Relaxed structures: amorphous Sb49Ge19S32

A learned potential made each cell by melting and quenching, and DFT then relaxed it at 0 K.

A cell of the glass, with its volume free (Ge19S31Sb48), relaxed in r2SCAN+rVV10:
98
Lattice="14.0734 0 0 0 14.0734 0 0 0 14.0734" pbc="T T T"
S 8.558 11.256 0.055
Sb 10.999 13.104 0.643
S 11.528 9.041 0.722
Sb 1.247 2.998 0.756
S 7.216 0.554 0.85
S 0.997 7.314 0.946
S 12.243 1.198 1.011
Sb 6.617 5.665 0.962
S 13.005 4.367 1.513
S 5.193 11.814 1.511
Ge 7.284 11.192 1.911
S 9.246 3.868 2.114
Ge 8.995 0.028 2.203
Sb 2.968 4.722 2.26
S 7.502 9.05 2.456
Sb 12.879 9.912 2.565
Sb 3.731 10.036 2.644
Sb 10.061 6.79 2.967
Ge 0.052 7.639 3.024
Sb 5.177 3.1 3.129
Ge 12.635 1.038 3.186
S 8.299 12.41 3.504
Ge 9.262 2.14 3.561
S 12.421 12.931 3.612
S 0.627 1.706 3.694
Sb 12.589 5.639 3.913
Sb 4.077 0.458 4.026
Ge 5.815 9.029 3.974
Sb 2.341 7.669 4.444
S 11.303 2.182 4.542
Sb 10.922 9.059 4.57
Sb 2.449 11.623 4.597
Sb 5.733 6.46 4.693
Sb 1.797 4.882 4.916
Sb 8.625 6.059 5.397
S 6.468 10.606 5.418
Sb 7.865 3.21 5.625
S 12.439 7.55 5.792
Ge 12.489 12.625 5.85
Sb 6.34 13.999 5.754
Sb 4.317 3.848 5.901
Ge 0.641 1.794 5.972
S 13.096 10.549 6.259
Sb 4.539 11.785 6.526
Sb 3.169 1.249 6.649
S 10.399 12.841 6.568
S -0.001 13.828 6.839
Sb 11.342 4.794 7.072
Sb 2.015 8.268 7.232
Sb 4.871 7.591 7.425
Sb 9.908 2.298 7.586
Sb 14.02 3.842 7.629
Sb 8.701 9.2 7.561
Ge 0.836 10.753 7.767
Ge 10.125 11.383 8.293
Sb 6.313 1.227 8.416
Sb 6.16 10.077 8.706
Sb 7.59 5.56 8.836
Sb 4.079 5.267 8.864
Sb 12.954 1.7 9.255
Sb 11.823 6.437 9.432
Ge 6.929 12.794 9.379
S 13.736 9.603 9.499
Sb 1.543 6.474 9.603
S 9.155 12.805 9.741
S 2.571 2.527 9.918
Sb 9.264 7.63 9.917
Ge 11.946 10.845 9.892
Sb 2.578 12.264 9.86
Sb 8.664 3.159 10.002
Ge 1.297 0.673 10.052
S 12.712 12.847 10.575
Sb 4.81 2.041 10.781
Ge 5.396 8.524 10.797
Sb 2.738 8.841 10.891
Ge 10.841 4.49 10.957
Sb 6.021 5.982 11.226
Ge 0.508 12.159 11.646
S 10.947 9.971 11.667
S 6.352 12.666 11.743
Ge 4.21 13.626 11.653
Sb 12.67 2.8 11.907
Sb 0.897 4.525 12.337
S 0.894 0.276 12.425
S 9.962 13.97 12.623
Ge 12.871 9.116 12.833
S 10.056 5.421 12.988
S 5.871 9.209 12.963
Sb 7.958 7.37 13.052
Ge 7.967 13.26 13.315
S 6.92 3.722 13.5
S 0.167 11.044 13.503
Sb 4.123 5.684 13.641
Sb 9.268 3.15 13.837
Sb 3.522 8.496 13.751
S 3.62 2.14 13.934
Sb 13.138 6.153 13.905
Sb 2.898 13.932 13.997

A cell of the glass, with its volume free (Ge19S33Sb50), relaxed in r2SCAN+rVV10:
102
Lattice="14.1547 0 0 0 14.1547 0 0 0 14.1547" pbc="T T T"
Sb 0.734 13.315 0.332
Sb 0.193 3.116 0.395
Sb 5.69 13.414 0.523
Ge 13.473 5.656 0.591
Ge 1.989 10.907 0.721
Sb 10.768 13.267 1.104
Ge 4.655 2.941 1.26
Ge 0.803 8.777 1.322
Ge 7.506 1.022 1.44
Sb 3.435 0.631 1.697
Sb 8.217 8.602 1.803
S 5.969 9.677 1.871
S 7.226 6.102 2.058
S 13.042 9.657 2.057
S 3.487 4.618 2.178
S 6.619 2.9 2.325
Sb 10.861 2.953 2.405
Sb 4.727 6.816 2.354
Sb 11.501 7.794 2.605
S 3.218 11.277 2.583
Sb 13.146 13.056 2.702
S 13.257 6.05 2.816
Sb 9.646 11.287 2.884
S 1.942 7.834 3.035
Sb 9.43 0.553 3.223
Sb 12.991 1.605 3.839
Ge 2.624 9.703 4.066
Sb 7.237 12.285 4.328
Ge 3.9 13.842 4.283
Sb 7.617 5.863 4.531
Sb 1.325 3.492 4.652
Sb 10.428 4.776 4.66
Sb 8.064 8.701 4.726
S 1.586 13.678 4.776
S 4.463 9.298 5.201
S 7.714 2.264 5.293
Sb 10.925 8.64 5.34
Sb 4.91 3.996 5.427
S 0.945 10.209 5.404
Sb 11.214 11.547 5.408
Ge 13.151 4.445 5.638
S 4.284 1.577 5.721
S 2.784 5.145 5.969
S 13.503 6.619 6.169
Ge 9.638 2.799 6.328
Sb 11.521 0.918 6.351
Ge 1.831 12.087 6.414
Sb 6.697 0.352 6.537
Ge 8.777 11.948 6.541
Sb 0.967 1.689 6.903
Ge 4.285 11.88 7.146
Sb 3.343 8.254 7.287
Sb 9.687 6.729 7.41
S 5.628 7.209 7.434
Sb 7.08 10.225 7.717
S 8.86 13.861 7.784
Sb 12.771 3.064 8.06
Sb 13.876 12.411 8.088
Ge 5.185 3.829 8.176
Sb 12.436 6.461 8.369
Sb 13.319 9.361 8.411
S 4.039 13.832 8.565
Ge 8.736 3.157 8.669
S 3.665 10.224 8.736
S 6.639 2.189 8.822
Sb 2.69 2.89 8.842
Sb 1.378 5.438 9.064
Sb 10.757 10.954 9.235
S 8.472 5.288 9.264
Sb 8.992 8.725 9.351
Sb 5.5 6.135 9.663
S 3.127 6.981 9.937
S 9.793 2.125 10.343
Sb 6.672 11.495 10.321
Sb 13.135 0.955 10.476
Sb 1.133 11.716 10.551
Sb 4.222 12.929 10.826
Sb 1.797 1.173 11.005
Sb 0.214 8.986 11.018
Sb 9.108 12.762 11.149
S 0.219 4.975 11.193
Ge 12.082 10.309 11.526
Sb 10.666 4.089 11.689
Sb 7.034 8.977 11.893
Sb 6.11 0.613 12.122
S 3.533 4.406 12.114
Ge 10.617 7.397 12.189
Sb 13.11 12.71 12.23
Ge 1.506 3.48 12.272
S 6.668 4.443 12.368
Ge 5.088 2.989 12.97
S 8.55 6.969 13.023
Sb 12.117 2 13.074
S 3.539 10.639 13.253
Sb 8.705 10.934 13.331
S 10.848 9.616 13.39
S 8.572 1.59 13.686
Sb 8.661 4.115 13.793
S 0.742 7.199 13.906
Ge 5.22 9.224 13.921
S 11.379 5.995 14.061
S 4.358 7.17 14.127

A cell of the glass, with its volume free (Ge19S31Sb48), relaxed in r2SCAN+rVV10:
98
Lattice="14.0682 0 0 0 14.0682 0 0 0 14.0682" pbc="T T T"
Sb 1.634 8.492 0.03
Sb 8.347 12.568 0.219
S 12.418 13.124 0.168
Sb 4.876 6.688 0.468
Sb 2.873 1.237 0.647
Ge 11.312 4.583 0.71
Sb 11.41 10.076 0.796
Sb 7.811 2.514 1.091
Sb 5.984 9.295 1.137
Sb 10.698 0.536 1.185
Sb 1.692 11.026 1.287
Sb 8.825 5.203 1.475
S 4.661 13.842 1.53
Sb 5.357 4.035 1.66
S 9.847 8.332 1.738
Sb 12.546 2.62 1.975
Sb 12.727 6.422 1.99
Sb 1.004 4.675 2.124
S 7.475 11.825 2.41
Sb 2.96 6.914 2.715
S 0.509 14.03 2.736
Sb 13.497 10.068 2.794
Sb 3.875 9.821 3.123
Ge 10.812 13.363 3.534
Ge 13.129 12.55 3.716
Ge 9.357 8.996 3.85
Sb 7.638 2.059 3.997
Ge 9.167 11.518 3.957
S 3.29 1.976 4.13
S 7.217 8.265 4.188
Sb 9.254 5.012 4.317
Ge 1.619 0.496 4.622
Sb 11.615 3.365 4.613
S 0.735 4.65 4.64
Sb 4.815 5.663 4.639
Sb 6.011 13.935 4.944
Sb 10.974 7.263 5.073
Sb 1.67 8.522 5.104
Ge 5.99 10.045 5.09
Ge 2.794 3.953 5.167
Sb 9.98 1.069 5.329
S 2.477 12.756 5.527
S 11.64 10.51 5.869
S 0.198 1.549 5.989
Sb 0.158 11.633 5.966
Sb 7.696 11.943 6.154
Ge 3.75 7.485 6.399
Sb 6.106 2.041 6.901
S 5.161 9.155 7.034
Sb 0.17 7.19 7.201
Ge 9.509 7.231 7.3
Sb 13.079 13.934 7.321
S 2.651 3.634 7.379
Sb 7.48 5.451 7.434
Sb 3.4 1.293 7.776
Ge 11.083 10.266 7.993
Sb 12.252 4.739 8.109
S 8.997 9.286 8.086
S 10.731 2.786 8.472
S 1.188 10.378 8.465
S 10.579 12.442 8.461
Sb 2.583 6.435 8.648
S 7.506 1.581 8.856
Ge 8.677 3.549 9.044
S 10.88 6.601 8.985
Sb 13.254 8.942 9.306
S 0.549 14.044 9.307
Sb 6.599 6.963 9.753
S 3.71 12.483 9.813
Ge 1.463 12.078 9.869
S 7.346 12.351 10.027
S 3.825 2.098 10.076
Sb 3.502 8.637 10.24
Ge 9.526 12.372 10.429
Sb 13.319 5.397 10.749
S 5.314 5.128 10.836
Sb 6.58 10.21 10.955
Sb 0.639 2.931 11.1
Ge 3.818 0.182 11.208
S 10.402 10.6 11.426
Ge 1.131 9.049 11.516
S 9.959 0.179 11.577
Sb 8.761 3.668 11.742
S 0.798 11.317 11.838
Ge 3.756 6.441 11.927
Sb 12.421 13.837 11.883
S 5.822 0.347 12.146
Ge 11.14 4.897 12.281
Sb 7.935 6.336 12.298
S 10.316 7.051 12.422
S 12.805 2.129 12.507
S 2.164 14.056 12.699
Sb 8.59 9.945 13.002
Sb 4.549 10.666 13.033
Sb 1.962 4.663 13.055
Sb 4.395 3.104 13.207
Sb 12.934 7.911 13.611
Ge 5.721 12.916 13.821

A cell of the glass, with its volume free (Ge19S33Sb50), relaxed in r2SCAN+rVV10:
102
Lattice="14.2914 0 0 0 14.2914 0 0 0 14.2914" pbc="T T T"
Sb 6.528 10.765 0.041
S 11.385 13.479 0.216
Ge 11.623 4.841 0.29
Sb 3.346 1.431 0.434
Ge 11.779 8.304 0.513
Sb 8.868 13.006 0.507
Sb 0.187 8.682 0.941
Sb 7.434 6.673 1.039
Sb 7.327 1.24 1.16
Sb 0.486 12.911 1.324
Sb 5.29 4.789 1.353
S 13.445 5.513 1.373
Ge 5.614 8.65 1.484
S 9.999 4.196 1.672
Sb 3.288 13.158 1.805
Sb 13.586 1.957 2.241
S 10.497 7.726 2.29
Sb 10.694 1.897 2.462
Ge 0.015 10.715 2.768
S 12.046 10.802 2.796
Sb 3.379 2.54 3.121
Sb 3.727 6.582 3.057
Sb 7.217 3.624 3.219
Ge 13.694 4.351 3.323
S 8.376 10.817 3.32
Ge 6.989 9.012 3.559
S 3.588 10.591 3.568
Ge 11.652 8.858 3.835
Sb 8.044 6.515 4.029
S 13.379 7.513 4.226
S 7.851 0.037 4.305
Sb 1.891 4.649 4.294
Sb 2.568 0.107 4.353
Sb 13.861 0.284 4.542
Sb 11.451 4.999 4.658
S 10.583 2.618 4.793
S 10.98 12.799 4.907
S 0.283 10.969 5.048
Ge 9.542 11.104 5.22
Ge 5.176 11.388 5.151
Sb 5.471 6.247 5.394
Ge 2.345 10.197 5.364
Sb 5.659 14.167 5.388
Sb 5.463 3.184 5.456
S 6.035 9.284 5.629
S 10.549 9.165 5.745
S 2.202 8.087 5.983
S 14.044 2.135 6.25
Sb 9.353 14.096 6.258
Ge 14.156 8.04 6.448
S 3.555 11.421 6.824
S 8.887 4.837 7.037
S 8.45 11.887 6.999
S 0.349 5.812 7.143
Sb 12.506 4.647 7.359
Sb 1.544 13.636 7.524
Sb 2.405 3.536 7.714
Sb 6.895 3.731 8.011
Ge 14.019 1.146 8.339
S 11.596 6.785 8.33
S 12.634 11.209 8.327
Sb 3.71 0.989 8.544
Ge 9.464 6.29 8.677
S 8.392 8.214 8.678
S 11.889 0.429 8.842
Sb 8.103 1.312 9.128
Sb 6.165 6.985 9.145
Sb 0.575 8.941 9.283
Sb 4.182 9.115 9.308
Sb 3.592 5.311 9.64
Ge 0.658 3.001 9.702
Sb 1.721 11.782 9.834
Ge 12.541 12.808 9.817
Sb 10.296 3.073 9.862
Ge 11.355 9.82 9.879
Sb 6.013 11.197 9.927
Ge 1.436 6.653 10.501
S 9.103 5.153 10.586
Sb 2.392 1.587 11.132
S 13.222 8.947 11.067
S 0.072 13.211 11.055
Sb 6.35 2.312 11.198
Sb 13.784 4.932 11.188
S 10.989 12.004 11.244
Sb 3.988 12.502 11.563
Ge 4.094 8.501 11.926
Sb 7.649 9.763 11.864
Sb 3.773 3.881 12.123
Sb 6.404 7.173 12.112
Sb 10.213 1.686 12.381
S 8.198 13.472 12.426
S 2.211 7.377 12.54
Sb 5.935 0.097 13.024
S 11.194 6.638 13.337
S 12.095 3.011 13.384
Sb 8.04 3.258 13.415
Sb 0.285 10.959 13.436
Ge 11.943 11.602 13.387
Sb 1.229 4.39 13.454
Sb 0.689 1.563 13.686
Sb 3.782 10.522 13.657
S 10.518 9.92 13.816

A cell of the glass, with its volume free (Ge19S31Sb48), relaxed in r2SCAN+rVV10:
98
Lattice="14.0659 0 0 0 14.0659 0 0 0 14.0659" pbc="T T T"
Sb 7.836 4.092 0.036
Sb 7.293 11.977 0.137
Sb 5.21 0.274 0.198
S 11.362 5.007 0.244
Ge 5.209 4.197 0.513
Sb 13.644 8.337 0.475
Sb 7.033 7.657 0.582
Sb 12.054 13.439 0.578
S 1.293 5.381 0.665
S 3.955 2.443 0.901
Sb 10.148 10.501 0.933
Sb 3.372 10.103 1.312
Sb 1.529 0.536 1.561
Sb 9.308 2.231 1.769
S 4.47 5.746 2.096
Ge 12.021 5.474 2.515
Ge 2.364 4.902 2.565
S 12.697 3.219 2.686
Ge 6.844 11.321 2.698
Sb 4.333 12.354 2.784
Sb 6.906 1.113 2.933
Ge 1.935 2.581 3.21
S 9.611 5.271 3.179
Sb 7.467 8.689 3.241
S 13.51 11.081 3.186
Sb 10.389 8.798 3.266
Sb 11.835 13.012 3.373
Ge 0.003 0.302 3.776
S 3.757 1.57 4.107
S 1.252 6.155 4.081
Sb 8.28 12.98 4.197
S 4.39 8.143 4.398
Sb 2.282 9.431 4.524
Sb 13.848 2.74 4.832
S 6.032 4.638 4.944
S 10.597 10.59 5.028
Ge 6.986 2.613 5.174
Ge 9.703 4.897 5.347
Ge 12.876 10.461 5.253
Sb 3.522 11.801 5.521
Ge 1.228 13.178 5.552
S 13.192 8.374 5.837
S 9.103 2.818 5.968
S 11.834 5.149 5.986
Sb 2.657 6.103 6.119
S 7.246 9.715 6.111
Sb 3.517 2.319 6.376
Ge 5.518 8.241 6.368
S 8.751 6.467 6.621
S 13.655 11.999 6.725
Sb 6.814 12.096 6.703
S 5.872 1.407 6.792
Ge 6.563 5.917 6.77
S 1.724 0.766 7.124
Sb 1.414 8.539 7.094
S 1.112 4.616 7.544
Sb 9.528 12.281 7.718
S 4.124 8.692 7.989
Sb 10.271 9.503 8.019
Ge 11.858 4.705 8.21
S 12.392 2.496 8.309
Ge 6.16 4.881 9.066
Sb 13.897 6.148 9.222
Sb 2.599 12.192 9.235
Sb 2.605 3.499 9.333
Sb 9.155 1.802 9.371
S 3.98 5.553 9.351
Sb 7.81 8.83 9.362
Sb 5.221 10.98 9.356
Sb 6.284 2.2 9.828
S 1.151 10.332 9.954
Sb 10.107 5.053 10.3
Sb 9.013 13.122 10.444
S 5.949 13.165 10.443
Ge 12.922 2.318 10.51
S 11.56 12.746 10.48
Sb 11.638 10.243 10.576
Sb 7.605 6.359 10.802
S 11.684 6.877 11.099
Sb 0.543 4.297 11.251
Sb 0.208 0.178 11.482
Sb 4.664 8.955 11.471
Sb 8.94 10.152 11.624
S 2.446 1.285 11.753
Sb 10.527 2.511 11.892
Ge 2.149 9.785 11.883
Sb 3.717 13.2 11.875
S 0.994 7.843 12.454
Sb 7.027 1.814 12.61
S 4.424 5.115 12.648
Ge 11.469 7.042 13.414
Sb 12.713 10.809 13.42
Sb 9.435 0.24 13.616
Ge 9.365 8.416 13.574
Sb 1.705 11.696 13.669
Ge 5.636 9.866 13.801
Sb 3.162 6.817 13.917
Sb 13.558 1.664 13.972

A cell of the glass, with its volume free (Ge19S33Sb50), relaxed in r2SCAN+rVV10:
102
Lattice="14.1605 0 0 0 14.1605 0 0 0 14.1605" pbc="T T T"
Sb 3.216 11.055 0.114
S 4.663 5.189 0.35
Sb 10.65 3.897 0.493
Sb 13.064 2.322 0.698
S 2.765 2.087 0.791
Sb 10.172 13.5 0.832
S 7.28 2.812 1.223
Ge 4.302 0.568 1.385
Ge 7.082 10.593 1.497
Sb 0.818 6.037 1.622
S 8.184 6.932 1.578
Sb 4.784 9.115 1.59
Sb 0.701 10.372 1.713
Sb 12.283 6.987 2.074
Sb 9.317 9.113 2.066
S 10.967 11.538 2.096
Sb 0.267 13.237 2.144
Sb 3.571 4.015 2.286
S 7.196 12.736 2.309
S 3.628 12.92 2.496
Ge 5.638 2.221 2.623
S 10.936 0.832 2.657
Sb 0.234 3.688 3.283
Sb 11.601 4.597 3.532
Sb 8.25 5.707 3.709
Sb 12.132 13.163 3.875
Sb 1.618 7.589 3.968
Sb 3.416 9.851 4.02
Sb 2.143 14.109 4.133
S 7.144 1.931 4.249
Sb 5.32 5.956 4.172
Sb 13.189 8.706 4.402
Ge 7.202 12.347 4.492
S 7.252 10.126 4.748
S 13.383 1.123 5.141
Ge 9.628 9.713 5.083
S 9.395 7.308 5.268
S 9.151 12.947 5.418
S 5.342 13.204 5.438
S 9.891 2.475 5.583
Sb 1.4 5.071 5.685
Ge 5.917 1.163 5.942
Sb 12.811 6.201 5.919
Sb 4.99 8.206 5.933
Sb 1.766 11.888 6.007
S 4.174 2.428 6.296
Ge 11.826 1.846 6.496
Ge 9.095 0.665 6.649
Ge 5.072 4.691 6.623
S 7.443 4.623 6.748
Ge 7.825 7.789 7.315
Sb 0.061 9.324 7.273
S 9.394 9.615 7.538
Sb 12.419 11.619 7.507
S 12.502 3.604 7.668
Sb 4.03 11.227 7.718
S 7.217 1.005 7.763
Sb 0.784 3.137 7.819
Sb 3.123 6.846 7.757
S 10.904 0.313 7.913
Ge 7.52 11.177 7.875
Sb 0.441 13.446 8.07
Sb 12.819 7.268 8.752
Ge 7.71 4.663 8.945
S 6.38 9.35 9.016
Sb 2.283 9.375 9.158
S 8.754 6.69 9.415
S 9.377 3.355 9.668
S 5.652 4.162 9.667
Sb 0.615 5.329 9.712
S 8.401 12.205 9.776
Sb 13.376 1.415 10.217
Sb 4.794 6.445 10.186
Sb 4.101 12.79 10.207
Sb 3.403 1.532 10.298
Sb 12.262 11.249 10.323
Ge 7.872 8.594 10.528
Ge 9.634 10.473 10.453
Sb 1.304 12.2 10.547
S 7.111 1.134 11.225
Sb 11.222 13.892 11.153
Ge 12.974 3.967 11.335
Ge 8.489 2.819 11.656
Sb 2.783 5.165 11.71
Sb 4.036 9.443 11.811
Sb 13.962 8.17 11.885
Sb 1.27 0.608 12.042
Ge 5.203 1.675 12.319
S 10.369 7.558 12.418
S 7.641 4.694 12.55
S 9.559 11.052 12.799
Sb 6.575 8.249 12.87
S 10.1 2.031 12.956
Sb 7.044 11.107 13.049
S 0.252 3.619 13.136
Sb 12.212 5.97 13.14
Sb 2.301 7.613 13.168
Sb 13.174 10.435 13.472
Sb 12.704 13.743 13.6
Ge 6.038 3.613 13.701
S 5.19 13.979 13.65
Ge 10.703 9.259 13.889
